Relaxed point defects in Ni5B2 (C2/c)

Each is one defect in a periodic cell, named by the atoms that it adds and removes. Nearby atoms may have rearranged, and its site needn't be the most stable one. Unless it was free, the lattice is the bulk crystal's, which may come from another functional.

One interstitial Ne atom (B24NeNi60), relaxed in r2SCAN with the lattice free:
85
Lattice="4.9338 6.7703 5.1248 -4.9754 6.7824 -5.1004 -1.3174 0.0226 10.1758" pbc="T T T"
B -4.114 7.752 -2.119
Ni -2.281 4.198 -1.639
Ni -2.299 8.712 -1.601
Ni -3.046 6.453 -0.841
B -1.262 5.413 -0.388
B -1.222 9.996 -0.404
Ni -1.214 2.834 0.339
B -4.44 5.833 0.407
Ni -1.063 7.246 0.399
Ni -1.104 11.825 0.378
Ni -2.616 9.376 0.845
Ni -2.608 4.869 0.987
Ni -0.08 0.388 1.24
Ni -0.194 4.905 1.269
Ni -0.236 9.418 1.299
Ni -3.363 7.117 1.605
Ni 0.704 2.776 2.143
B -1.502 3.568 2.131
B -1.547 8.077 2.123
Ni 0.747 7.318 2.218
Ni 0.695 11.728 2.162
Ni -1.434 1.728 2.886
B -4.728 7.737 2.907
B 0.815 5.478 2.973
Ni -1.391 6.271 2.961
B 0.799 9.93 2.991
Ni -1.423 10.871 2.966
Ni -2.939 8.948 3.175
Ni -2.869 4.011 3.473
Ni 2.709 6.446 3.554
Ni -0.492 4.141 3.835
Ni -0.492 13.182 3.829
Ni -3.747 6.104 3.879
Ni -0.607 8.658 3.864
Ni 1.921 4.177 4.117
Ni 1.834 8.674 4.175
Ni 0.377 1.8 4.706
B -1.9 5.397 4.665
B 3.772 7.752 4.705
B -1.918 10.012 4.701
Ni 0.528 6.212 4.765
Ni 0.376 10.774 4.751
Ne -3.49 7.926 5.09
Ni -1.813 2.757 5.443
B 0.575 3.633 5.492
B -5.061 5.84 5.479
B 0.475 8.065 5.524
Ni -1.786 11.837 5.499
Ni -1.482 7.097 5.666
Ni -3.246 4.869 5.989
Ni 2.413 7.143 6.054
Ni -3.232 9.747 6.301
Ni -0.792 0.376 6.359
Ni -0.831 4.867 6.372
Ni -0.887 9.379 6.383
Ni 1.595 4.848 6.744
Ni 1.539 9.371 6.675
Ni -4.04 6.904 7.004
Ni -0.002 2.76 7.201
B -2.21 3.605 7.222
B 3.448 5.887 7.238
Ni 0.049 11.718 7.244
B -2.251 8.115 7.273
Ni 0.19 7.32 7.367
Ni -2.194 1.749 7.913
B 0.19 9.9 8.047
B 0.206 5.464 8.058
Ni -2.002 6.309 8.079
Ni -2.094 10.903 8.06
Ni 2.084 6.402 8.613
Ni -1.173 4.202 8.908
Ni -1.212 8.693 8.921
Ni -1.159 13.243 8.921
Ni 1.242 4.2 9.292
Ni 1.207 8.63 9.253
Ni -0.522 1.972 9.614
Ni -0.191 6.312 9.837
B 3.109 7.693 9.794
Ni -0.26 10.785 9.805
B -0.104 3.672 10.615
B -0.179 8.147 10.611
Ni 1.723 7.209 11.151
Ni 0.865 5.058 11.807
Ni 0.846 9.437 11.792
B 2.74 5.94 12.357
